Relaxed surfaces of GeNi2O4 (Fd-3m)

Miller indices refer to the conventional cell with roughly a = 8.2 Å. A slab's termination, or an adsorbate's site, needn't be the most stable one. Unless it was free, the lattice is the bulk crystal's, which may come from another functional.

A (111) slab (12 Ge, 24 Ni and 48 O atoms), relaxed in r2SCAN+U with the first 34 atoms held:
84
Lattice="5.8261 0 0 0 10.0911 0 0 0 28.2509" pbc="T T F"
Ni 0 0 11.747
Ni 1.457 2.523 11.747
Ni 4.37 2.523 11.747
Ni 2.913 5.046 11.747
Ni 1.457 7.568 11.747
Ni 4.37 7.568 11.747
O 0 1.682 12.941
O 2.913 1.678 12.938
O 1.453 4.207 12.938
O 4.373 4.207 12.938
O 0 6.723 12.938
O 2.913 6.727 12.941
O 1.46 9.252 12.938
O 4.366 9.252 12.938
Ge 2.913 0 13.531
Ge 0 5.046 13.531
Ni 2.913 3.364 14.125
Ni 0 8.409 14.125
Ge 0 1.682 14.72
Ge 2.913 6.727 14.72
O 0 0.004 15.313
O 2.913 0 15.31
O 1.453 2.521 15.313
O 4.373 2.521 15.313
O 0 5.046 15.31
O 2.913 5.05 15.313
O 1.46 7.566 15.313
O 4.366 7.566 15.313
Ni 2.913 1.682 16.504
Ni 1.457 4.205 16.504
Ni 4.37 4.205 16.504
Ni 0 6.727 16.504
Ni 1.457 9.25 16.504
Ni 4.37 9.25 16.504
Ni 1.543 0.827 7.421
Ni 4.282 0.694 7.451
Ni 1.159 5.734 7.457
O 2.819 5.009 8.041
O 0.043 9.993 8.041
O 4.298 2.448 8.066
O 1.486 2.534 8.075
O 1.43 7.513 8.074
O 4.386 7.64 8.085
O 5.652 4.879 8.345
O 2.865 9.973 8.314
Ge 2.927 3.407 8.709
Ge 5.814 8.256 8.751
Ni 3.016 6.765 9.185
Ni 5.818 1.843 9.323
Ge 5.805 5.055 10.046
Ge 2.904 10.07 10.096
O 1.43 0.865 10.538
O 4.39 0.85 10.529
O 2.928 3.362 10.497
O 0.025 8.426 10.537
O 5.822 3.348 10.622
O 1.467 5.897 10.555
O 4.338 5.91 10.588
O 2.915 8.389 10.583
O 1.455 0.839 17.677
O 4.31 0.815 17.65
O 0.021 3.381 17.69
O 2.97 3.374 17.703
O 1.453 5.873 17.683
O 4.407 5.872 17.724
O 2.9 8.435 17.712
O 5.806 8.416 17.735
Ge 5.783 1.659 18.196
Ge 2.924 6.73 18.164
Ni 2.876 0.144 19.018
Ni 0.191 4.986 19.029
Ge 3.082 3.37 19.479
Ge 5.737 8.442 19.523
O 5.522 1.578 19.895
O 2.832 6.653 19.954
O 2.75 1.78 20.172
O 1.616 4.121 20.183
O 4.495 4.178 20.179
O 5.817 6.789 20.196
O 4.269 9.176 20.179
O 1.329 9.286 20.159
Ni 1.028 2.396 20.779
Ni 4.295 5.908 20.818
Ni 2.744 8.299 20.811
